Relaxed surfaces of Ni4SiGe (P21/m)

Miller indices refer to the conventional cell with roughly a = 5.0 Å, b = 3.7 Å, c = 7.1 Å, beta = 90.3°. A slab's termination, or an adsorbate's site, needn't be the most stable one. Unless it was free, the lattice is the bulk crystal's, which may come from another functional.

A (001) slab with H added as an adsorbate (Ge8HNi32Si8), relaxed in r2SCAN with the first 36 atoms held:
49
Lattice="3.7304 5.0351 0 -3.7304 5.0351 0 0 0 27.2589" pbc="T T F"
Ni -0.933 1.652 5.938
Ni -0.933 6.687 5.938
Ge -0.933 4.056 5.99
Ge 2.798 4.056 5.99
Ni -2.798 5.31 6.865
Ni 0.933 5.31 6.865
Ni 0.933 2.795 7.287
Ni 0.933 7.83 7.287
Si -0.933 1.503 8.092
Si -0.933 6.538 8.092
Ni -0.933 4.19 8.413
Ni 2.798 4.19 8.413
Ni -2.798 5.884 9.246
Ni 0.933 5.884 9.246
Si 0.933 3.579 9.587
Si 0.933 8.614 9.587
Ni -0.933 2.334 10.265
Ni -0.933 7.369 10.265
Ni -0.933 4.808 10.865
Ni 2.798 4.808 10.865
Ge -2.798 6.1 11.579
Ge 0.933 6.1 11.579
Ni 0.933 3.389 11.891
Ni 0.933 8.424 11.891
Ni -0.933 1.646 12.868
Ni -0.933 6.681 12.868
Ge -0.933 3.97 13.179
Ge 2.798 3.97 13.179
Ni -2.798 5.262 13.894
Ni 0.933 5.262 13.894
Ni 0.933 2.701 14.494
Ni 0.933 7.736 14.494
Si -0.933 1.456 15.172
Si -0.933 6.491 15.172
Ni -0.933 4.186 15.513
Ni 2.798 4.186 15.513
Ni -2.802 5.895 16.363
Ni 0.936 5.891 16.361
Si 0.912 3.537 16.651
Si 0.951 8.578 16.657
Ni -0.936 2.253 17.504
Ni -0.931 7.282 17.454
Ni -0.933 4.747 17.901
Ni 2.794 4.78 17.911
Ni 0.98 3.372 18.823
Ge -2.785 6.001 18.788
Ge 0.916 6.008 18.78
Ni 0.882 8.418 18.832
H -0.935 8.489 18.954

A (001) slab with Cl added as an adsorbate (ClGe8Ni32Si8), relaxed in r2SCAN with the first 36 atoms held:
49
Lattice="3.7304 5.0351 0 -3.7304 5.0351 0 0 0 27.2589" pbc="T T F"
Ni -0.933 1.652 5.938
Ni -0.933 6.687 5.938
Ge -0.933 4.056 5.99
Ge 2.798 4.056 5.99
Ni -2.798 5.31 6.865
Ni 0.933 5.31 6.865
Ni 0.933 2.795 7.287
Ni 0.933 7.83 7.287
Si -0.933 1.503 8.092
Si -0.933 6.538 8.092
Ni -0.933 4.19 8.413
Ni 2.798 4.19 8.413
Ni -2.798 5.884 9.246
Ni 0.933 5.884 9.246
Si 0.933 3.579 9.587
Si 0.933 8.614 9.587
Ni -0.933 2.334 10.265
Ni -0.933 7.369 10.265
Ni -0.933 4.808 10.865
Ni 2.798 4.808 10.865
Ge -2.798 6.1 11.579
Ge 0.933 6.1 11.579
Ni 0.933 3.389 11.891
Ni 0.933 8.424 11.891
Ni -0.933 1.646 12.868
Ni -0.933 6.681 12.868
Ge -0.933 3.97 13.179
Ge 2.798 3.97 13.179
Ni -2.798 5.262 13.894
Ni 0.933 5.262 13.894
Ni 0.933 2.701 14.494
Ni 0.933 7.736 14.494
Si -0.933 1.456 15.172
Si -0.933 6.491 15.172
Ni -0.933 4.186 15.513
Ni 2.798 4.186 15.513
Ni -2.783 5.891 16.337
Ni 0.918 5.891 16.337
Si 0.958 3.563 16.722
Si 0.907 8.598 16.722
Ni -0.933 2.266 17.337
Ni -0.933 7.323 17.573
Ni -0.933 4.829 17.85
Ni 2.798 4.772 17.926
Ge -2.83 6.049 18.723
Ge 0.964 6.049 18.723
Ni 0.791 3.385 18.96
Ni 1.074 8.42 18.96
Cl -0.933 3.448 20.416

A (001) slab with Cl added as an adsorbate (ClGe8Ni32Si8), relaxed in r2SCAN with the first 36 atoms held:
49
Lattice="3.7304 5.0351 0 -3.7304 5.0351 0 0 0 27.2589" pbc="T T F"
Ni -0.933 1.652 5.938
Ni -0.933 6.687 5.938
Ge -0.933 4.056 5.99
Ge 2.798 4.056 5.99
Ni -2.798 5.31 6.865
Ni 0.933 5.31 6.865
Ni 0.933 2.795 7.287
Ni 0.933 7.83 7.287
Si -0.933 1.503 8.092
Si -0.933 6.538 8.092
Ni -0.933 4.19 8.413
Ni 2.798 4.19 8.413
Ni -2.798 5.884 9.246
Ni 0.933 5.884 9.246
Si 0.933 3.579 9.587
Si 0.933 8.614 9.587
Ni -0.933 2.334 10.265
Ni -0.933 7.369 10.265
Ni -0.933 4.808 10.865
Ni 2.798 4.808 10.865
Ge -2.798 6.1 11.579
Ge 0.933 6.1 11.579
Ni 0.933 3.389 11.891
Ni 0.933 8.424 11.891
Ni -0.933 1.646 12.868
Ni -0.933 6.681 12.868
Ge -0.933 3.97 13.179
Ge 2.798 3.97 13.179
Ni -2.798 5.262 13.894
Ni 0.933 5.262 13.894
Ni 0.933 2.701 14.494
Ni 0.933 7.736 14.494
Si -0.933 1.456 15.172
Si -0.933 6.491 15.172
Ni -0.933 4.186 15.513
Ni 2.798 4.186 15.513
Ni 0.933 5.869 16.324
Ni -2.798 5.887 16.354
Si 0.933 3.551 16.717
Si 0.933 8.55 16.66
Ni -0.942 2.227 17.451
Ni -0.924 7.262 17.451
Ni -0.921 4.759 17.898
Ni 2.786 4.759 17.898
Ge 0.933 6.008 18.737
Ge -2.798 5.871 18.822
Ni 0.933 8.403 18.824
Ni 0.933 3.273 18.885
Cl 0.933 2.153 20.859

A (001) slab with Cl added as an adsorbate (ClGe8Ni32Si8), relaxed in r2SCAN with the first 36 atoms held:
49
Lattice="3.7304 5.0351 0 -3.7304 5.0351 0 0 0 27.2589" pbc="T T F"
Ni -0.933 1.652 5.938
Ni -0.933 6.687 5.938
Ge -0.933 4.056 5.99
Ge 2.798 4.056 5.99
Ni -2.798 5.31 6.865
Ni 0.933 5.31 6.865
Ni 0.933 2.795 7.287
Ni 0.933 7.83 7.287
Si -0.933 1.503 8.092
Si -0.933 6.538 8.092
Ni -0.933 4.19 8.413
Ni 2.798 4.19 8.413
Ni -2.798 5.884 9.246
Ni 0.933 5.884 9.246
Si 0.933 3.579 9.587
Si 0.933 8.614 9.587
Ni -0.933 2.334 10.265
Ni -0.933 7.369 10.265
Ni -0.933 4.808 10.865
Ni 2.798 4.808 10.865
Ge -2.798 6.1 11.579
Ge 0.933 6.1 11.579
Ni 0.933 3.389 11.891
Ni 0.933 8.424 11.891
Ni -0.933 1.646 12.868
Ni -0.933 6.681 12.868
Ge -0.933 3.97 13.179
Ge 2.798 3.97 13.179
Ni -2.798 5.262 13.894
Ni 0.933 5.262 13.894
Ni 0.933 2.701 14.494
Ni 0.933 7.736 14.494
Si -0.933 1.456 15.172
Si -0.933 6.491 15.172
Ni -0.933 4.186 15.513
Ni 2.798 4.186 15.513
Ni -2.798 5.878 16.343
Ni 0.933 5.892 16.342
Si 0.933 3.561 16.707
Si 0.933 8.585 16.663
Ni -0.916 2.27 17.445
Ni -0.949 7.305 17.445
Ni -0.875 4.811 17.884
Ni 2.74 4.811 17.884
Ge -2.798 5.995 18.772
Ge 0.933 6.194 18.764
Ni 0.933 8.535 18.821
Ni 0.933 3.315 18.917
Cl 0.933 4.492 20.771
